Relaxed surfaces of SrHf4N6 (Cmcm)

Miller indices refer to the conventional cell with roughly a = 3.2 Å, b = 10.7 Å, c = 16.9 Å. A slab's termination, or an adsorbate's site, needn't be the most stable one. Unless it was free, the lattice is the bulk crystal's, which may come from another functional.

A (130) slab (24 Hf, 36 N and 6 Sr atoms), relaxed in RPBE with the first 36 atoms held:
66
Lattice="7.2624 0 0 0 17.0331 0 0 0 22.8337" pbc="T T F"
Sr 1.115 4.258 6.336
N 3.685 4.258 6.471
N 6.331 2.413 6.779
N 6.331 6.104 6.779
Hf 4.259 2.392 7.058
Hf 4.259 6.125 7.058
N 2.134 1.259 7.399
N 2.134 7.258 7.399
Hf 7.237 0.804 7.593
Hf 7.237 7.713 7.593
N 5.094 8.646 7.908
N 5.094 16.904 7.908
Hf 2.955 9.206 8.145
Hf 2.955 16.344 8.145
N 0.751 9.824 8.344
N 0.751 15.726 8.344
Hf 5.88 10.78 8.653
Hf 5.88 14.77 8.653
N 3.807 11.054 8.781
N 3.807 14.495 8.781
N 1.563 4.258 8.94
Sr 6.313 4.258 8.858
N 6.455 12.775 8.986
N 4.211 2.538 9.145
N 4.211 5.979 9.145
Sr 1.705 12.775 9.068
Hf 2.1 2.362 9.424
Hf 2.1 6.155 9.424
N 7.21 1.346 9.665
N 7.21 7.17 9.665
Hf 5.059 0.801 9.909
Hf 5.059 7.716 9.909
N 2.925 0 10.167
N 2.925 8.517 10.167
Hf 0.79 9.317 10.424
Hf 0.79 16.232 10.424
N 5.9 9.964 10.653
N 5.9 15.586 10.653
Hf 3.711 10.941 10.95
Hf 3.711 14.608 10.95
N 1.606 11.107 11.213
N 1.606 14.443 11.213
N 4.298 12.775 11.542
Sr 6.769 12.775 11.506
N 2.052 2.496 11.563
Sr 4.027 4.258 11.619
N 2.052 6.02 11.563
Hf 7.241 2.241 11.742
Hf 7.241 6.275 11.742
N 6.616 4.258 11.76
N 5.06 1.26 12.002
N 5.06 7.256 12.002
Hf 2.923 0.649 12.188
Hf 2.923 7.867 12.188
N 0.709 0.122 12.425
N 0.709 8.395 12.425
Hf 5.871 9.364 12.723
Hf 5.871 16.186 12.723
N 3.688 9.808 12.936
N 3.688 15.741 12.936
Hf 1.57 10.927 13.304
Hf 1.57 14.622 13.304
N 6.764 10.939 13.598
N 6.764 14.611 13.598
N 2.15 12.775 13.921
Sr 4.737 12.775 14.077

A (130) slab with H added as an adsorbate (1 H, 24 Hf, 36 N and 6 Sr atoms), relaxed in RPBE with the first 36 atoms held:
67
Lattice="7.2624 0 0 0 17.0331 0 0 0 22.8337" pbc="T T F"
Sr 1.115 4.258 6.336
N 3.685 4.258 6.471
N 6.331 2.413 6.779
N 6.331 6.104 6.779
Hf 4.259 2.392 7.058
Hf 4.259 6.125 7.058
N 2.134 1.259 7.399
N 2.134 7.258 7.399
Hf 7.237 0.804 7.593
Hf 7.237 7.713 7.593
N 5.094 8.646 7.908
N 5.094 16.904 7.908
Hf 2.955 9.206 8.145
Hf 2.955 16.344 8.145
N 0.751 9.824 8.344
N 0.751 15.726 8.344
Hf 5.88 10.78 8.653
Hf 5.88 14.77 8.653
N 3.807 11.054 8.781
N 3.807 14.495 8.781
N 1.563 4.258 8.94
Sr 6.313 4.258 8.858
N 6.455 12.775 8.986
N 4.211 2.538 9.145
N 4.211 5.979 9.145
Sr 1.705 12.775 9.068
Hf 2.1 2.362 9.424
Hf 2.1 6.155 9.424
N 7.21 1.346 9.665
N 7.21 7.17 9.665
Hf 5.059 0.801 9.909
Hf 5.059 7.716 9.909
N 2.925 0 10.167
N 2.925 8.517 10.167
Hf 0.79 9.317 10.424
Hf 0.79 16.232 10.424
N 5.887 9.977 10.663
N 5.888 15.572 10.663
Hf 3.728 10.931 10.941
Hf 3.728 14.616 10.941
N 1.592 11.116 11.227
N 1.593 14.434 11.227
Sr 6.768 12.775 11.515
N 2.048 2.486 11.586
Sr 4.011 4.259 11.615
N 2.048 6.031 11.588
N 4.263 12.774 11.586
Hf 7.22 2.246 11.737
N 6.618 4.258 11.705
Hf 7.219 6.268 11.737
N 5.115 1.249 12.039
N 5.117 7.267 12.04
Hf 2.924 0.656 12.176
Hf 2.924 7.86 12.176
N 0.772 0.028 12.48
N 0.776 8.494 12.482
Hf 5.855 9.353 12.719
Hf 5.856 16.197 12.72
N 3.687 9.819 12.938
N 3.686 15.731 12.937
Hf 1.523 10.756 13.236
Hf 1.526 14.79 13.237
N 6.764 10.93 13.633
N 6.765 14.62 13.633
N 2.071 12.776 14.039
Sr 4.715 12.77 14.071
H 1.408 12.776 14.836

A (130) slab with H added as an adsorbate (1 H, 24 Hf, 36 N and 6 Sr atoms), relaxed in RPBE with the first 36 atoms held:
67
Lattice="7.2624 0 0 0 17.0331 0 0 0 22.8337" pbc="T T F"
Sr 1.115 4.258 6.336
N 3.685 4.258 6.471
N 6.331 2.413 6.779
N 6.331 6.104 6.779
Hf 4.259 2.392 7.058
Hf 4.259 6.125 7.058
N 2.134 1.259 7.399
N 2.134 7.258 7.399
Hf 7.237 0.804 7.593
Hf 7.237 7.713 7.593
N 5.094 8.646 7.908
N 5.094 16.904 7.908
Hf 2.955 9.206 8.145
Hf 2.955 16.344 8.145
N 0.751 9.824 8.344
N 0.751 15.726 8.344
Hf 5.88 10.78 8.653
Hf 5.88 14.77 8.653
N 3.807 11.054 8.781
N 3.807 14.495 8.781
N 1.563 4.258 8.94
Sr 6.313 4.258 8.858
N 6.455 12.775 8.986
N 4.211 2.538 9.145
N 4.211 5.979 9.145
Sr 1.705 12.775 9.068
Hf 2.1 2.362 9.424
Hf 2.1 6.155 9.424
N 7.21 1.346 9.665
N 7.21 7.17 9.665
Hf 5.059 0.801 9.909
Hf 5.059 7.716 9.909
N 2.925 0 10.167
N 2.925 8.517 10.167
Hf 0.79 9.317 10.424
Hf 0.79 16.232 10.424
N 5.892 9.984 10.688
N 5.888 15.587 10.653
Hf 3.742 10.942 10.928
Hf 3.708 14.62 10.934
N 1.61 11.112 11.237
N 1.589 14.434 11.21
Sr 6.773 12.768 11.516
N 2.052 2.481 11.581
Sr 4.016 4.234 11.628
N 2.064 6.018 11.589
N 4.296 12.785 11.55
Hf 7.229 2.243 11.736
N 6.611 4.257 11.722
Hf 7.238 6.272 11.727
N 5.074 1.252 12.029
N 5.11 7.311 12.069
Hf 2.912 0.643 12.184
Hf 2.885 7.861 12.17
N 0.727 8.417 12.434
N 0.72 0.083 12.454
Hf 5.849 9.266 12.705
Hf 5.868 16.215 12.704
N 3.69 9.83 12.962
N 3.681 15.699 12.962
Hf 1.715 10.888 13.286
Hf 1.512 14.668 13.277
N 6.716 14.603 13.601
N 6.837 10.758 13.85
N 2.084 12.782 13.91
Sr 4.564 13.086 14.042
H 6.788 11.32 14.709

A (130) slab with C added as an adsorbate (1 C, 24 Hf, 36 N and 6 Sr atoms), relaxed in RPBE with the first 36 atoms held:
67
Lattice="7.2624 0 0 0 17.0331 0 0 0 22.8337" pbc="T T F"
Sr 1.115 4.258 6.336
N 3.685 4.258 6.471
N 6.331 2.413 6.779
N 6.331 6.104 6.779
Hf 4.259 2.392 7.058
Hf 4.259 6.125 7.058
N 2.134 1.259 7.399
N 2.134 7.258 7.399
Hf 7.237 0.804 7.593
Hf 7.237 7.713 7.593
N 5.094 8.646 7.908
N 5.094 16.904 7.908
Hf 2.955 9.206 8.145
Hf 2.955 16.344 8.145
N 0.751 9.824 8.344
N 0.751 15.726 8.344
Hf 5.88 10.78 8.653
Hf 5.88 14.77 8.653
N 3.807 11.054 8.781
N 3.807 14.495 8.781
N 1.563 4.258 8.94
Sr 6.313 4.258 8.858
N 6.455 12.775 8.986
N 4.211 2.538 9.145
N 4.211 5.979 9.145
Sr 1.705 12.775 9.068
Hf 2.1 2.362 9.424
Hf 2.1 6.155 9.424
N 7.21 1.346 9.665
N 7.21 7.17 9.665
Hf 5.059 0.801 9.909
Hf 5.059 7.716 9.909
N 2.925 0 10.167
N 2.925 8.517 10.167
Hf 0.79 9.317 10.424
Hf 0.79 16.232 10.424
N 5.856 9.969 10.67
N 5.872 15.563 10.719
Hf 3.712 10.905 10.95
Hf 3.768 14.595 10.928
N 1.567 11.055 11.331
N 1.621 14.472 11.358
N 2.015 2.519 11.637
Sr 3.991 4.318 11.588
N 6.571 4.264 11.613
N 2.034 6.03 11.63
Sr 6.801 12.721 11.563
Hf 7.19 2.308 11.697
Hf 7.196 6.263 11.704
N 4.246 12.751 11.687
Hf 2.997 0.786 12.119
N 5.171 1.214 12.117
N 5.116 7.245 12.122
Hf 3.004 7.775 12.147
N 0.75 8.49 12.551
N 0.752 16.959 12.632
Hf 5.792 9.28 12.701
Hf 5.816 16.335 12.689
N 3.668 9.823 13.041
N 3.716 15.841 12.951
Hf 1.412 10.287 13.237
Hf 1.79 15.257 13.223
N 6.724 10.878 13.668
Sr 4.633 12.233 14.147
N 6.313 14.452 14.071
C 0.145 14.111 14.581
N 1.316 13.864 14.916

A (130) slab with C added as an adsorbate (1 C, 24 Hf, 36 N and 6 Sr atoms, net moment 1.1 μB), relaxed in RPBE with the first 36 atoms held:
67
Lattice="7.2624 0 0 0 17.0331 0 0 0 22.8337" pbc="T T F"
Sr 1.115 4.258 6.336
N 3.685 4.258 6.471
N 6.331 2.413 6.779
N 6.331 6.104 6.779
Hf 4.259 2.392 7.058
Hf 4.259 6.125 7.058
N 2.134 1.259 7.399
N 2.134 7.258 7.399
Hf 7.237 0.804 7.593
Hf 7.237 7.713 7.593
N 5.094 8.646 7.908
N 5.094 16.904 7.908
Hf 2.955 9.206 8.145
Hf 2.955 16.344 8.145
N 0.751 9.824 8.344
N 0.751 15.726 8.344
Hf 5.88 10.78 8.653
Hf 5.88 14.77 8.653
N 3.807 11.054 8.781
N 3.807 14.495 8.781
N 1.563 4.258 8.94
Sr 6.313 4.258 8.858
N 6.455 12.775 8.986
N 4.211 2.538 9.145
N 4.211 5.979 9.145
Sr 1.705 12.775 9.068
Hf 2.1 2.362 9.424
Hf 2.1 6.155 9.424
N 7.21 1.346 9.665
N 7.21 7.17 9.665
Hf 5.059 0.801 9.909
Hf 5.059 7.716 9.909
N 2.925 0 10.167
N 2.925 8.517 10.167
Hf 0.79 9.317 10.424
Hf 0.79 16.232 10.424
N 5.863 9.964 10.661
N 5.864 15.571 10.716
Hf 3.75 14.593 10.935
Hf 3.715 10.904 10.955
N 1.567 11.062 11.328
N 1.605 14.481 11.37
N 2.01 2.529 11.628
Sr 4.004 4.339 11.594
N 6.584 4.267 11.634
N 2.042 6.014 11.606
Sr 6.791 12.729 11.586
Hf 7.19 2.314 11.704
Hf 7.213 6.283 11.712
N 4.244 12.756 11.666
Hf 2.988 0.798 12.116
N 5.149 1.235 12.114
N 5.12 7.226 12.083
Hf 2.97 7.8 12.148
N 0.78 8.463 12.552
N 0.759 16.983 12.615
Hf 5.807 9.27 12.688
Hf 5.79 16.341 12.689
N 3.686 15.863 12.934
N 3.706 9.783 12.969
Hf 1.42 10.363 13.26
Hf 1.773 15.281 13.259
N 6.721 10.884 13.634
N 6.181 14.586 14.085
Sr 4.595 12.188 14.186
C 7.247 14.531 14.759
N 1.114 14.527 15.254

A (130) slab with C added as an adsorbate (1 C, 24 Hf, 36 N and 6 Sr atoms), relaxed in RPBE with the first 36 atoms held:
67
Lattice="7.2624 0 0 0 17.0331 0 0 0 22.8337" pbc="T T F"
Sr 1.115 4.258 6.336
N 3.685 4.258 6.471
N 6.331 2.413 6.779
N 6.331 6.104 6.779
Hf 4.259 2.392 7.058
Hf 4.259 6.125 7.058
N 2.134 1.259 7.399
N 2.134 7.258 7.399
Hf 7.237 0.804 7.593
Hf 7.237 7.713 7.593
N 5.094 8.646 7.908
N 5.094 16.904 7.908
Hf 2.955 9.206 8.145
Hf 2.955 16.344 8.145
N 0.751 9.824 8.344
N 0.751 15.726 8.344
Hf 5.88 10.78 8.653
Hf 5.88 14.77 8.653
N 3.807 11.054 8.781
N 3.807 14.495 8.781
N 1.563 4.258 8.94
Sr 6.313 4.258 8.858
N 6.455 12.775 8.986
N 4.211 2.538 9.145
N 4.211 5.979 9.145
Sr 1.705 12.775 9.068
Hf 2.1 2.362 9.424
Hf 2.1 6.155 9.424
N 7.21 1.346 9.665
N 7.21 7.17 9.665
Hf 5.059 0.801 9.909
Hf 5.059 7.716 9.909
N 2.925 0 10.167
N 2.925 8.517 10.167
Hf 0.79 9.317 10.424
Hf 0.79 16.232 10.424
N 5.905 9.992 10.659
N 5.899 15.595 10.655
Hf 3.728 10.964 10.934
Hf 3.711 14.617 10.949
N 1.622 11.131 11.213
N 1.608 14.454 11.219
N 4.305 12.791 11.548
Sr 6.772 12.792 11.497
N 2.05 2.5 11.561
Sr 4.087 4.13 11.646
N 2.053 5.898 11.583
Hf 7.241 2.234 11.735
N 6.58 4.239 11.71
Hf 7.035 6.289 11.802
N 5.058 1.284 12.002
N 5.057 7.282 12.084
Hf 2.913 0.648 12.188
Hf 3.053 8.018 12.303
N 0.715 0.126 12.428
N 0.672 8.445 12.407
Hf 5.97 9.401 12.731
Hf 5.867 16.2 12.725
C 1.827 5.965 12.83
N 3.694 15.756 12.939
N 3.688 9.849 12.974
Hf 1.58 10.987 13.304
Hf 1.568 14.653 13.309
N 6.781 11.007 13.605
N 6.762 14.634 13.604
N 2.17 12.821 13.935
Sr 4.753 12.822 14.088

A (130) slab with C added as an adsorbate (1 C, 24 Hf, 36 N and 6 Sr atoms), relaxed in RPBE with the first 36 atoms held:
67
Lattice="7.2624 0 0 0 17.0331 0 0 0 22.8337" pbc="T T F"
Sr 1.115 4.258 6.336
N 3.685 4.258 6.471
N 6.331 2.413 6.779
N 6.331 6.104 6.779
Hf 4.259 2.392 7.058
Hf 4.259 6.125 7.058
N 2.134 1.259 7.399
N 2.134 7.258 7.399
Hf 7.237 0.804 7.593
Hf 7.237 7.713 7.593
N 5.094 8.646 7.908
N 5.094 16.904 7.908
Hf 2.955 9.206 8.145
Hf 2.955 16.344 8.145
N 0.751 9.824 8.344
N 0.751 15.726 8.344
Hf 5.88 10.78 8.653
Hf 5.88 14.77 8.653
N 3.807 11.054 8.781
N 3.807 14.495 8.781
N 1.563 4.258 8.94
Sr 6.313 4.258 8.858
N 6.455 12.775 8.986
N 4.211 2.538 9.145
N 4.211 5.979 9.145
Sr 1.705 12.775 9.068
Hf 2.1 2.362 9.424
Hf 2.1 6.155 9.424
N 7.21 1.346 9.665
N 7.21 7.17 9.665
Hf 5.059 0.801 9.909
Hf 5.059 7.716 9.909
N 2.925 0 10.167
N 2.925 8.517 10.167
Hf 0.79 9.317 10.424
Hf 0.79 16.232 10.424
N 5.881 9.975 10.669
N 5.881 15.575 10.669
Hf 3.735 10.935 10.913
Hf 3.735 14.615 10.913
N 1.606 11.105 11.242
N 1.606 14.444 11.242
Sr 6.775 12.775 11.477
Sr 4.245 4.258 11.622
N 4.296 12.775 11.56
N 1.957 3.02 11.666
N 1.956 5.496 11.665
Hf 7.132 1.961 11.767
C 1.299 4.258 11.762
Hf 7.131 6.556 11.767
N 7.163 4.258 11.91
N 5.078 1.367 12.136
N 5.078 7.149 12.136
Hf 2.993 0.589 12.217
Hf 2.993 7.928 12.217
N 0.749 0.225 12.48
N 0.749 8.291 12.48
Hf 5.877 9.355 12.725
Hf 5.878 16.196 12.725
N 3.672 9.729 12.947
N 3.672 15.821 12.947
Hf 1.592 10.936 13.311
Hf 1.591 14.615 13.311
N 6.787 10.905 13.605
N 6.787 14.646 13.605
N 2.182 12.776 13.942
Sr 4.774 12.776 14.075

A (130) slab with C added as an adsorbate (1 C, 24 Hf, 36 N and 6 Sr atoms, net moment 0.6 μB), relaxed in RPBE with the first 36 atoms held:
67
Lattice="7.2624 0 0 0 17.0331 0 0 0 22.8337" pbc="T T F"
Sr 1.115 4.258 6.336
N 3.685 4.258 6.471
N 6.331 2.413 6.779
N 6.331 6.104 6.779
Hf 4.259 2.392 7.058
Hf 4.259 6.125 7.058
N 2.134 1.259 7.399
N 2.134 7.258 7.399
Hf 7.237 0.804 7.593
Hf 7.237 7.713 7.593
N 5.094 8.646 7.908
N 5.094 16.904 7.908
Hf 2.955 9.206 8.145
Hf 2.955 16.344 8.145
N 0.751 9.824 8.344
N 0.751 15.726 8.344
Hf 5.88 10.78 8.653
Hf 5.88 14.77 8.653
N 3.807 11.054 8.781
N 3.807 14.495 8.781
N 1.563 4.258 8.94
Sr 6.313 4.258 8.858
N 6.455 12.775 8.986
N 4.211 2.538 9.145
N 4.211 5.979 9.145
Sr 1.705 12.775 9.068
Hf 2.1 2.362 9.424
Hf 2.1 6.155 9.424
N 7.21 1.346 9.665
N 7.21 7.17 9.665
Hf 5.059 0.801 9.909
Hf 5.059 7.716 9.909
N 2.925 0 10.167
N 2.925 8.517 10.167
Hf 0.79 9.317 10.424
Hf 0.79 16.232 10.424
N 5.889 9.956 10.651
N 5.898 15.593 10.67
Hf 3.697 10.926 10.948
Hf 3.727 14.592 10.92
N 1.592 11.101 11.221
N 1.628 14.471 11.291
N 4.282 12.767 11.546
Sr 6.749 12.767 11.495
N 2.038 2.539 11.605
Sr 4.024 4.317 11.625
N 2.046 6.021 11.566
Hf 7.179 2.269 11.707
N 6.592 4.274 11.707
Hf 7.232 6.284 11.733
N 5.07 7.238 12.01
N 5.061 1.235 12.075
Hf 2.878 0.808 12.172
Hf 2.912 7.859 12.182
N 0.663 0.162 12.423
N 0.724 8.41 12.444
Hf 5.847 9.329 12.708
Hf 6.06 16.299 12.707
N 3.685 9.797 12.936
N 3.677 15.533 13.084
Hf 1.519 10.83 13.303
Hf 1.448 14.46 13.442
N 6.721 10.904 13.603
N 6.671 14.581 13.62
N 2.099 12.646 14.011
C 3.092 16.195 13.981
Sr 4.712 12.599 14.104

A (130) slab with C added as an adsorbate (1 C, 24 Hf, 36 N and 6 Sr atoms), relaxed in RPBE with the first 36 atoms held:
67
Lattice="7.2624 0 0 0 17.0331 0 0 0 22.8337" pbc="T T F"
Sr 1.115 4.258 6.336
N 3.685 4.258 6.471
N 6.331 2.413 6.779
N 6.331 6.104 6.779
Hf 4.259 2.392 7.058
Hf 4.259 6.125 7.058
N 2.134 1.259 7.399
N 2.134 7.258 7.399
Hf 7.237 0.804 7.593
Hf 7.237 7.713 7.593
N 5.094 8.646 7.908
N 5.094 16.904 7.908
Hf 2.955 9.206 8.145
Hf 2.955 16.344 8.145
N 0.751 9.824 8.344
N 0.751 15.726 8.344
Hf 5.88 10.78 8.653
Hf 5.88 14.77 8.653
N 3.807 11.054 8.781
N 3.807 14.495 8.781
N 1.563 4.258 8.94
Sr 6.313 4.258 8.858
N 6.455 12.775 8.986
N 4.211 2.538 9.145
N 4.211 5.979 9.145
Sr 1.705 12.775 9.068
Hf 2.1 2.362 9.424
Hf 2.1 6.155 9.424
N 7.21 1.346 9.665
N 7.21 7.17 9.665
Hf 5.059 0.801 9.909
Hf 5.059 7.716 9.909
N 2.925 0 10.167
N 2.925 8.517 10.167
Hf 0.79 9.317 10.424
Hf 0.79 16.232 10.424
N 5.87 9.972 10.672
N 5.872 15.578 10.669
Hf 3.73 10.936 10.972
Hf 3.73 14.616 10.971
N 1.586 11.065 11.321
N 1.587 14.482 11.322
Sr 6.818 12.773 11.523
N 2.036 2.503 11.604
Sr 4.009 4.257 11.595
N 2.037 6.011 11.601
Hf 7.206 2.265 11.724
N 6.604 4.259 11.662
Hf 7.209 6.259 11.725
N 4.265 12.776 11.663
Hf 2.98 0.723 12.146
N 5.13 1.267 12.071
N 5.127 7.254 12.071
Hf 2.978 7.791 12.146
N 0.795 0.018 12.547
N 0.779 8.483 12.544
Hf 5.799 9.333 12.721
Hf 5.802 16.22 12.717
N 3.686 15.79 12.948
N 3.677 9.755 12.952
Hf 1.461 10.387 13.25
Hf 1.465 15.156 13.254
N 6.751 10.917 13.635
N 6.755 14.641 13.636
Sr 5.003 12.808 14.151
C 2.1 12.265 14.731
N 2.23 13.436 14.844

A (130) slab (24 Hf, 36 N and 6 Sr atoms), relaxed in RPBE with the first 36 atoms held:
66
Lattice="7.2624 0 0 0 17.0331 0 0 0 22.8337" pbc="T T F"
Sr 1.115 4.258 6.336
N 3.685 4.258 6.471
N 6.331 2.413 6.779
N 6.331 6.104 6.779
Hf 4.259 2.392 7.058
Hf 4.259 6.125 7.058
N 2.134 1.259 7.399
N 2.134 7.258 7.399
Hf 7.237 0.804 7.593
Hf 7.237 7.713 7.593
N 5.094 8.646 7.908
N 5.094 16.904 7.908
Hf 2.955 9.206 8.145
Hf 2.955 16.344 8.145
N 0.751 9.824 8.344
N 0.751 15.726 8.344
Hf 5.88 10.78 8.653
Hf 5.88 14.77 8.653
N 3.807 11.054 8.781
N 3.807 14.495 8.781
N 1.563 4.258 8.94
Sr 6.313 4.258 8.858
N 6.455 12.775 8.986
N 4.211 2.538 9.145
N 4.211 5.979 9.145
Sr 1.705 12.775 9.068
Hf 2.1 2.362 9.424
Hf 2.1 6.155 9.424
N 7.21 1.346 9.665
N 7.21 7.17 9.665
Hf 5.059 0.801 9.909
Hf 5.059 7.716 9.909
N 2.925 0 10.167
N 2.925 8.517 10.167
Hf 0.79 9.317 10.424
Hf 0.79 16.232 10.424
N 5.899 9.963 10.652
N 5.899 15.587 10.652
Hf 3.712 10.942 10.951
Hf 3.712 14.608 10.95
N 1.607 11.106 11.213
N 1.607 14.443 11.213
N 4.3 12.775 11.545
Sr 6.77 12.775 11.507
N 2.053 2.496 11.563
Sr 4.027 4.258 11.621
N 2.053 6.02 11.563
Hf 7.242 2.242 11.743
Hf 7.241 6.275 11.743
N 6.617 4.259 11.761
N 5.059 1.261 12.002
N 5.059 7.256 12.003
Hf 2.922 0.65 12.188
Hf 2.922 7.867 12.188
N 0.71 0.123 12.425
N 0.71 8.394 12.426
Hf 5.869 9.364 12.723
Hf 5.869 16.186 12.723
N 3.691 9.81 12.936
N 3.69 15.74 12.935
Hf 1.569 10.927 13.304
Hf 1.569 14.623 13.304
N 6.764 10.939 13.597
N 6.764 14.611 13.597
N 2.152 12.775 13.919
Sr 4.735 12.775 14.078

A (130) slab with N added as an adsorbate (24 Hf, 37 N and 6 Sr atoms), relaxed in RPBE with the first 36 atoms held:
67
Lattice="7.2624 0 0 0 17.0331 0 0 0 22.8337" pbc="T T F"
Sr 1.115 4.258 6.336
N 3.685 4.258 6.471
N 6.331 2.413 6.779
N 6.331 6.104 6.779
Hf 4.259 2.392 7.058
Hf 4.259 6.125 7.058
N 2.134 1.259 7.399
N 2.134 7.258 7.399
Hf 7.237 0.804 7.593
Hf 7.237 7.713 7.593
N 5.094 8.646 7.908
N 5.094 16.904 7.908
Hf 2.955 9.206 8.145
Hf 2.955 16.344 8.145
N 0.751 9.824 8.344
N 0.751 15.726 8.344
Hf 5.88 10.78 8.653
Hf 5.88 14.77 8.653
N 3.807 11.054 8.781
N 3.807 14.495 8.781
N 1.563 4.258 8.94
Sr 6.313 4.258 8.858
N 6.455 12.775 8.986
N 4.211 2.538 9.145
N 4.211 5.979 9.145
Sr 1.705 12.775 9.068
Hf 2.1 2.362 9.424
Hf 2.1 6.155 9.424
N 7.21 1.346 9.665
N 7.21 7.17 9.665
Hf 5.059 0.801 9.909
Hf 5.059 7.716 9.909
N 2.925 0 10.167
N 2.925 8.517 10.167
Hf 0.79 9.317 10.424
Hf 0.79 16.232 10.424
N 5.894 9.971 10.659
N 5.894 15.578 10.659
Hf 3.711 10.945 10.939
Hf 3.711 14.604 10.94
N 1.606 11.109 11.219
N 1.606 14.441 11.219
N 6.61 4.257 11.347
N 4.299 12.774 11.544
Sr 6.77 12.774 11.502
N 2.067 2.491 11.589
Sr 3.909 4.259 11.604
N 2.067 6.025 11.59
Hf 0.021 2.089 11.836
Hf 0.02 6.428 11.835
N 5.072 1.261 12.04
N 5.071 7.255 12.04
Hf 2.957 0.641 12.183
Hf 2.957 7.875 12.183
N 0.703 0.125 12.438
N 0.702 8.391 12.438
N 6.962 4.258 12.595
Hf 5.852 9.387 12.729
Hf 5.852 16.162 12.729
N 3.685 9.814 12.949
N 3.685 15.735 12.948
Hf 1.577 10.934 13.307
Hf 1.577 14.615 13.307
N 6.771 10.942 13.606
N 6.772 14.607 13.606
N 2.161 12.775 13.927
Sr 4.743 12.774 14.081

A (130) slab with N added as an adsorbate (24 Hf, 37 N and 6 Sr atoms), relaxed in RPBE with the first 36 atoms held:
67
Lattice="7.2624 0 0 0 17.0331 0 0 0 22.8337" pbc="T T F"
Sr 1.115 4.258 6.336
N 3.685 4.258 6.471
N 6.331 2.413 6.779
N 6.331 6.104 6.779
Hf 4.259 2.392 7.058
Hf 4.259 6.125 7.058
N 2.134 1.259 7.399
N 2.134 7.258 7.399
Hf 7.237 0.804 7.593
Hf 7.237 7.713 7.593
N 5.094 8.646 7.908
N 5.094 16.904 7.908
Hf 2.955 9.206 8.145
Hf 2.955 16.344 8.145
N 0.751 9.824 8.344
N 0.751 15.726 8.344
Hf 5.88 10.78 8.653
Hf 5.88 14.77 8.653
N 3.807 11.054 8.781
N 3.807 14.495 8.781
N 1.563 4.258 8.94
Sr 6.313 4.258 8.858
N 6.455 12.775 8.986
N 4.211 2.538 9.145
N 4.211 5.979 9.145
Sr 1.705 12.775 9.068
Hf 2.1 2.362 9.424
Hf 2.1 6.155 9.424
N 7.21 1.346 9.665
N 7.21 7.17 9.665
Hf 5.059 0.801 9.909
Hf 5.059 7.716 9.909
N 2.925 0 10.167
N 2.925 8.517 10.167
Hf 0.79 9.317 10.424
Hf 0.79 16.232 10.424
N 5.897 9.958 10.653
N 5.874 15.608 10.659
Hf 3.717 10.941 10.941
Hf 3.748 14.615 10.934
N 1.604 11.107 11.223
N 1.634 14.46 11.255
Sr 6.794 12.794 11.505
N 2.077 2.52 11.582
Sr 4.024 4.274 11.623
N 2.058 6.031 11.575
N 4.301 12.767 11.565
Hf 7.24 2.251 11.718
N 6.614 4.272 11.722
Hf 7.233 6.268 11.737
N 5.134 1.242 12.048
N 5.086 7.26 12.019
Hf 2.82 0.663 12.173
Hf 2.912 7.866 12.183
N 0.738 0.162 12.402
N 0.744 8.429 12.447
Hf 5.873 9.328 12.704
Hf 5.775 16.36 12.725
N 3.71 9.834 12.959
N 3.712 15.728 12.989
Hf 1.546 10.862 13.296
Hf 1.811 14.572 13.378
N 6.828 14.469 13.464
N 6.752 10.91 13.616
N 2.185 12.692 14.001
Sr 4.662 12.416 14.08
N 7.165 15.434 14.258

A (130) slab with N added as an adsorbate (24 Hf, 37 N and 6 Sr atoms, net moment 1 μB), relaxed in RPBE with the first 36 atoms held:
67
Lattice="7.2624 0 0 0 17.0331 0 0 0 22.8337" pbc="T T F"
Sr 1.115 4.258 6.336
N 3.685 4.258 6.471
N 6.331 2.413 6.779
N 6.331 6.104 6.779
Hf 4.259 2.392 7.058
Hf 4.259 6.125 7.058
N 2.134 1.259 7.399
N 2.134 7.258 7.399
Hf 7.237 0.804 7.593
Hf 7.237 7.713 7.593
N 5.094 8.646 7.908
N 5.094 16.904 7.908
Hf 2.955 9.206 8.145
Hf 2.955 16.344 8.145
N 0.751 9.824 8.344
N 0.751 15.726 8.344
Hf 5.88 10.78 8.653
Hf 5.88 14.77 8.653
N 3.807 11.054 8.781
N 3.807 14.495 8.781
N 1.563 4.258 8.94
Sr 6.313 4.258 8.858
N 6.455 12.775 8.986
N 4.211 2.538 9.145
N 4.211 5.979 9.145
Sr 1.705 12.775 9.068
Hf 2.1 2.362 9.424
Hf 2.1 6.155 9.424
N 7.21 1.346 9.665
N 7.21 7.17 9.665
Hf 5.059 0.801 9.909
Hf 5.059 7.716 9.909
N 2.925 0 10.167
N 2.925 8.517 10.167
Hf 0.79 9.317 10.424
Hf 0.79 16.232 10.424
N 5.897 9.98 10.653
N 5.899 15.59 10.655
Hf 3.716 10.944 10.938
Hf 3.711 14.608 10.95
N 1.613 11.125 11.21
N 1.607 14.45 11.217
N 2.057 5.921 11.519
N 4.297 12.778 11.546
Sr 6.766 12.784 11.499
N 2.05 2.497 11.562
Hf 7.248 2.23 11.739
Sr 4.066 4.177 11.673
N 6.595 4.247 11.745
Hf 7.128 6.266 11.837
N 5.05 1.275 12.003
N 5.058 7.246 12.046
Hf 2.921 0.646 12.188
Hf 3.004 7.932 12.29
N 0.701 0.13 12.425
N 0.658 8.459 12.402
Hf 5.938 9.384 12.724
Hf 5.869 16.193 12.724
N 1.871 6.003 12.835
N 3.688 15.746 12.941
N 3.667 9.8 12.956
Hf 1.565 10.952 13.297
Hf 1.569 14.63 13.308
N 6.76 10.987 13.597
N 6.762 14.623 13.602
N 2.159 12.792 13.927
Sr 4.744 12.807 14.085
